Relaxed structures: amorphous Fe71P16Zr13

A learned potential made each cell by melting and quenching, and DFT then relaxed it at 0 K.

A cell of the glass, with its volume free (Fe71P16Zr13), relaxed in r2SCAN:
100
Lattice="10.9728 0 0 0 10.9728 0 0 0 10.9728" pbc="T T T"
Fe 3.4 1.782 0.058
Fe 5.691 8.989 0.078
P 3.891 10.55 0.196
Fe 6.56 6.455 0.301
Fe 8.259 0.605 0.41
Zr 0.33 1.255 0.454
Fe 6.54 2.36 0.719
P 7.721 9.358 0.777
Fe 1.881 3.595 0.857
Zr 4.566 4.132 1.006
P 10.473 3.804 1.145
P 0.122 8.689 1.066
Fe 0.521 5.854 1.193
Fe 9.186 7.392 1.292
P 4.413 6.934 1.355
Fe 7.462 4.454 1.543
Fe 2.161 7.723 1.605
Fe 3.944 9.357 2.022
Zr 6.198 0.246 2.184
Zr 3.115 1.287 2.497
Fe 6.38 8.295 2.494
Fe 1.402 9.869 2.544
Zr 8.786 2.341 2.736
P 7.71 6.447 2.69
Zr 9.252 9.99 2.828
Fe 9.827 5.311 2.884
Fe 2.588 5.701 2.882
Fe 5.489 5.621 3.032
Fe 0.152 7.54 3.032
P 0.304 0.815 3.074
Fe 6.113 2.985 3.192
Zr 0.84 3.382 3.345
P 3.894 3.788 3.62
Fe 4.2 7.719 3.585
Fe 7.765 4.757 4.073
Fe 3.11 10.026 4.217
Fe 5.405 9.848 4.264
Fe 1.966 7.717 4.498
Fe 0.23 9.836 4.64
Fe 7.577 0.615 4.777
Fe 6.368 6.962 4.842
Fe 1.873 1.041 4.907
Fe 9.988 1.179 4.947
Fe 0.678 5.744 4.945
Zr 9.256 7.251 4.853
P 7.464 9.204 4.866
Fe 3.734 5.921 5.139
Zr 4.825 1.76 5.343
Fe 9.848 4.133 5.328
Fe 5.613 4.413 5.278
Fe 7.686 2.906 5.447
Fe 2.447 3.871 5.421
P 1.923 9.38 6.042
P 0.426 2.532 6.149
Fe 9.269 9.911 6.229
P 7.779 5.288 6.327
Zr 4.364 8.386 6.342
Fe 6.212 10.3 6.528
Fe 1.91 6.631 6.829
Fe 0.146 8.25 6.763
Fe 3.407 10.917 6.798
Fe 0.745 0.255 6.865
P 7.061 1.455 7
Fe 7.506 7.845 7.013
Fe 5.549 6.095 7.05
Fe 9.302 1.108 7.19
Fe 2.561 2.183 7.266
Fe 0.828 4.387 7.393
Fe 3.816 4.355 7.363
Fe 10.007 6.155 7.469
Fe 6.225 3.683 7.613
Fe 5.105 1.045 8.004
Zr 9.045 3.659 8.149
P 9.491 8.522 8.309
Fe 2.116 9.161 8.282
Fe 3.51 7.179 8.531
Fe 0.424 2.049 8.581
Fe 7.418 5.879 8.64
P 2.209 5.422 8.81
Fe 10.958 10.333 8.844
Fe 5.839 7.795 8.902
Fe 4.429 9.836 8.91
Zr 7.518 10.238 8.851
Fe 2.426 0.616 9.141
Fe 7.274 1.914 9.269
Fe 4.879 5.419 9.42
P 9.487 1.05 9.512
Fe 4.865 2.883 9.476
Fe 2.511 3.341 9.519
Zr 0.512 7.365 9.715
Fe 0.306 4.333 9.906
Fe 8.185 7.693 9.936
Fe 6.895 4.164 10.139
Fe 5.622 0.625 10.342
Fe 9.138 5.423 10.639
Fe 3.506 8.176 10.558
Fe 9.675 9.661 10.657
Fe 1.76 9.882 10.83
Fe 8.906 2.888 10.865
Fe 2.673 5.804 10.963

A cell of the glass, with its volume free (Fe71P16Zr13), relaxed in r2SCAN:
100
Lattice="11.0189 0 0 0 11.0189 0 0 0 11.0189" pbc="T T T"
Fe 2.452 10.268 0.046
P 4.149 0.632 0.15
Fe 10.906 5.231 0.337
Fe 0.27 2.581 0.478
Fe 3.857 4.9 0.612
Fe 9.095 3.582 0.717
Fe 6.82 4.936 0.867
Fe 10.091 7.487 0.89
Fe 9.241 9.625 1.094
Fe 7.142 2.289 1.225
Zr 1.953 7.55 1.195
Fe 7.429 7.564 1.167
Fe 0.131 0.177 1.308
P 1.782 4.278 1.256
Zr 4.887 9.403 1.406
Fe 7.344 10.842 1.716
Zr 2.646 1.753 1.915
Fe 8.934 5.663 1.88
Fe 5.189 6.46 1.85
Fe 5.36 0.995 2.008
Fe 9.308 1.529 2.084
P 2.008 10.185 2.242
Zr 5.226 3.794 2.683
Fe 0.101 9.017 2.811
Zr 11.005 3.6 3.035
Fe 2.679 5.259 3.038
Fe 0.169 6.515 2.959
Fe 8.097 3.584 3.129
P 3.719 7.589 3.159
Fe 9.219 10.616 3.365
Fe 0.559 0.719 3.547
Fe 6.999 5.85 3.535
Fe 7.024 1.445 3.745
Zr 8.668 8.036 3.675
Fe 5.912 8.05 3.769
P 4.46 1.709 3.947
P 9.482 5.531 4.043
P 7.017 10.062 4.016
Fe 4.68 10.348 4.154
Fe 2.255 9.657 4.432
Fe 4.504 5.755 4.469
Fe 1.868 7.207 4.514
Fe 9.543 1.631 4.591
Fe 3.304 3.52 5.02
Fe 2.816 0.817 5.102
Fe 6.286 4.057 5.178
Fe 1.221 4.993 5.229
Fe 9.235 3.854 5.393
Fe 4.086 8.194 5.378
Fe 10.637 7.099 5.605
Zr 10.672 10.06 5.555
P 7.725 2.284 5.886
Fe 8.422 6.152 5.947
Fe 7.981 10.974 5.87
Zr 0.821 2.203 6.031
Fe 6.121 6.694 5.972
Fe 6.277 9.223 6.171
Zr 5.361 1.439 6.387
Fe 3.338 6.159 6.56
Fe 1.985 8.398 6.657
Fe 8.649 8.5 6.762
Fe 3.997 10.173 6.777
P 1.852 10.728 6.831
Fe 4.576 4.139 7.033
Fe 10.568 4.337 7.164
Fe 9.555 1.842 7.303
Fe 1.008 6.394 7.364
Fe 2.17 4.048 7.463
Zr 7.492 4.327 7.695
Fe 4.627 8.242 7.918
P 9.148 10.522 7.851
P 5.288 6.08 8.047
Fe 9.606 6.431 8.046
Fe 10.859 8.71 7.958
Fe 0.242 0.167 8.245
Fe 7.406 1.256 8.224
Fe 7.259 7.269 8.196
Fe 6.961 9.791 8.445
Zr 3.122 1.257 8.75
P 5.498 2.661 8.707
Fe 0.578 2.526 8.875
Fe 2.154 9.317 8.863
P 0.639 4.875 9.115
Zr 2.971 6.11 9.322
Fe 9.627 3.827 9.437
Fe 4.757 10.088 9.432
Fe 0.191 7.116 9.747
Fe 8.915 8.403 9.727
Fe 5.542 4.784 9.855
Fe 7.394 3.106 10.022
Fe 2.406 3.544 10.175
Fe 5.876 7.38 10.233
P 0.956 0.707 10.269
Zr 9.2 0.828 10.266
Fe 8.496 5.903 10.337
Fe 6.29 0.717 10.448
P 3.639 8.334 10.374
Fe 0.136 9.417 10.511
P 7.156 9.546 10.811
Fe 4.905 2.785 10.987

A cell of the glass, with its volume free (Fe71P16Zr13), relaxed in r2SCAN:
100
Lattice="10.9686 0 0 0 10.9686 0 0 0 10.9686" pbc="T T T"
P 1.963 0.488 0.064
Fe 8.577 0.856 0.223
P 5.178 3.11 0.288
P 9.794 10.012 0.626
P 8.541 5.017 0.717
Zr 7.124 9.555 0.658
Fe 2.71 4.082 0.848
Fe 4.736 5.665 0.908
Fe 3.811 1.433 1.137
Fe 7.02 6.648 1.177
P 1.359 6.878 1.333
Zr 9.613 7.487 1.301
Fe 10.943 0.924 1.376
Fe 3.26 8.178 1.42
P 0.471 3.399 1.771
Fe 6.642 4.218 1.789
Fe 4.767 10.206 1.794
Fe 6.355 1.423 1.883
Fe 2.352 10.349 2.132
P 5.487 7.956 2.208
Zr 8.882 2.705 2.358
Fe 4.423 3.526 2.503
Fe 8.552 10.849 2.522
Fe 1.886 1.727 2.632
Fe 3.187 6.036 2.646
Fe 10.664 9.725 2.816
Fe 0.421 5.515 2.915
Fe 7.667 8 3.145
Fe 1.356 8.146 3.273
Fe 5.548 5.811 3.404
Fe 6.431 9.977 3.529
Fe 2.268 3.929 3.592
Zr 8.493 5.42 3.838
Fe 6.436 3.173 3.89
Zr 4.344 1.019 3.951
P 9.793 7.815 4.012
P 7.376 1.093 4.103
Fe 10.858 3.5 4.179
Zr 3.975 8.549 4.293
Zr 10.29 0.752 4.487
Fe 1.958 10.57 4.457
P 2.122 6.31 4.579
Fe 8.505 9.632 4.93
Fe 4.2 3.614 5.037
P 1.747 2.008 5.096
Fe 8.434 2.894 5.256
P 6.299 4.842 5.408
Fe 10.866 6.423 5.408
Fe 0.2 9.178 5.441
Fe 4.182 5.974 5.599
Zr 6.914 7.446 5.716
Fe 5.677 10.442 5.875
P 9.96 4.35 6.134
Fe 7.745 0.795 6.378
Fe 6.016 2.471 6.366
Zr 1.607 4.474 6.368
Fe 2.079 7.655 6.432
Fe 3.486 1.327 6.554
Fe 1.072 0.251 6.691
Fe 10.533 2.163 6.663
Fe 3.162 9.841 6.657
Fe 9.488 8.131 6.945
Fe 7.915 4.75 7.025
Fe 9.617 10.567 7.087
Fe 4.912 8.173 7.295
Fe 7.307 9.54 7.423
Fe 3.998 3.559 7.494
Fe 5.703 5.324 7.641
Fe 9.93 5.884 7.756
Fe 1.756 2.239 7.949
Fe 3.374 6.083 7.878
Fe 5.095 0.46 8.047
Fe 8.465 2.466 7.993
Fe 0.616 9.159 7.97
Fe 1.139 6.684 8.449
Fe 10.736 3.662 8.508
Fe 2.4 10.865 8.703
Fe 6.124 2.884 8.812
Fe 3.059 8.413 8.839
Fe 7.648 0.473 8.998
Zr 7.476 7.257 8.988
Fe 2.073 4.36 9.136
Zr 10.72 0.759 9.248
Fe 8.576 4.437 9.333
P 10.154 7.537 9.343
P 5.967 9.658 9.305
P 4.92 6.573 9.41
Fe 9.124 9.53 9.399
Fe 3.557 2.041 9.641
Fe 4.272 4.453 9.701
Fe 6.537 5.046 10.311
Fe 5.76 0.881 10.541
Fe 2.786 6.452 10.498
Fe 3.877 10.25 10.542
Fe 1.288 2.584 10.575
Zr 0.105 5.308 10.709
Zr 1.097 8.99 10.748
Fe 7.464 2.804 10.828
Fe 9.864 2.871 10.809
Fe 5.025 8.145 10.854

A cell of the glass, with its volume free (Fe71P16Zr13), relaxed in r2SCAN:
100
Lattice="10.9843 0 0 0 10.9843 0 0 0 10.9843" pbc="T T T"
Fe 4.956 10.782 0.034
Fe 6.419 1.798 0.097
Fe 10.146 4.423 0.114
Fe 10.838 7.409 0.086
P 9.406 0.194 0.575
Fe 4.652 8.199 0.822
Fe 1.318 5.715 0.859
Fe 0.056 2.107 0.953
Fe 3.965 2.307 1.02
Zr 4.165 5.492 1.054
Fe 6.775 6.954 1.127
Zr 0.575 9.905 1.361
P 5.872 3.582 1.504
Fe 9.003 6.05 1.533
Fe 8.897 8.801 1.494
Fe 7.401 0.234 1.684
Fe 2.405 7.787 1.714
P 1.978 1.312 1.973
Zr 8.52 3.116 2.237
Fe 2.201 3.609 2.206
Fe 6.358 9.185 2.272
Zr 3.697 10.295 2.321
Fe 0.047 4.58 2.435
Fe 5.602 1.563 2.611
Fe 0.029 7.173 2.601
Fe 6.766 5.253 2.72
Fe 9.666 0.557 2.895
P 2.329 5.879 3.135
Fe 4.28 4.109 3.387
Fe 8.146 7.67 3.472
Fe 0.383 2.122 3.579
Zr 4.833 7.353 3.573
Fe 3.409 1.806 3.813
Fe 10.478 9.415 3.818
Fe 1.302 10.977 3.799
P 7.472 1.316 3.919
Fe 8.987 5.47 3.884
Fe 1.928 8.399 4.037
Fe 8.096 10.046 3.961
Fe 5.705 10.702 4.202
Fe 1.834 3.827 4.55
P 10.422 3.904 4.528
P 10.119 7.382 4.739
Fe 0.62 5.79 4.801
P 6.928 6.21 4.785
Fe 3.291 10.353 5.013
Fe 8.977 2.437 5.142
Zr 6.421 3.626 5.06
Fe 3.247 6.016 5.373
Fe 10.309 0.54 5.501
Fe 6.738 8.575 5.496
Fe 1.92 1.555 5.741
Fe 3.819 3.553 5.748
Fe 9.254 9.134 5.917
Fe 4.468 1.298 5.993
Fe 3.752 8.306 6.034
Fe 1.181 10.171 6.075
P 5.172 10.186 6.375
Zr 7.521 0.493 6.542
Fe 5.516 6.55 6.544
Zr 0.989 7.721 6.63
Zr 8.819 6.127 6.707
Fe 10.973 3.328 6.763
Fe 1.778 4.964 6.783
P 8.085 3.32 7.043
P 0.714 1.046 7.606
Fe 5.422 2.7 7.585
Fe 4.292 4.91 7.634
Fe 5.491 8.628 7.842
Fe 10.253 10.208 7.829
Fe 9.519 1.694 7.936
Fe 3.173 7.052 8.038
Fe 8.114 8.953 8.009
Zr 3.058 10.552 8.099
Zr 2.646 2.82 8.228
Fe 6.691 4.78 8.334
P 6.977 7.047 8.346
P 10.08 7.828 8.491
Fe 5.913 10.977 8.658
Fe 9.109 4.154 8.91
Fe 7.259 2.378 8.978
Zr 0.532 5.628 9.022
Fe 1.079 8.775 9.264
Fe 8.266 0.168 9.379
Fe 0.154 2.772 9.359
P 4.446 1.537 9.605
P 3.124 5.15 9.63
Fe 5.179 6.506 9.628
P 4.279 8.734 9.65
Fe 0.059 0.401 9.827
Fe 5.092 3.767 9.985
Fe 8.607 6.564 9.993
Fe 9.655 9.299 10.191
Fe 2.603 7.27 10.396
Zr 6.9 8.957 10.422
Fe 8.999 2.248 10.546
Fe 2.278 1.073 10.695
Fe 2.61 9.671 10.797
Fe 1.906 3.558 10.869
Fe 7.377 4.564 10.928
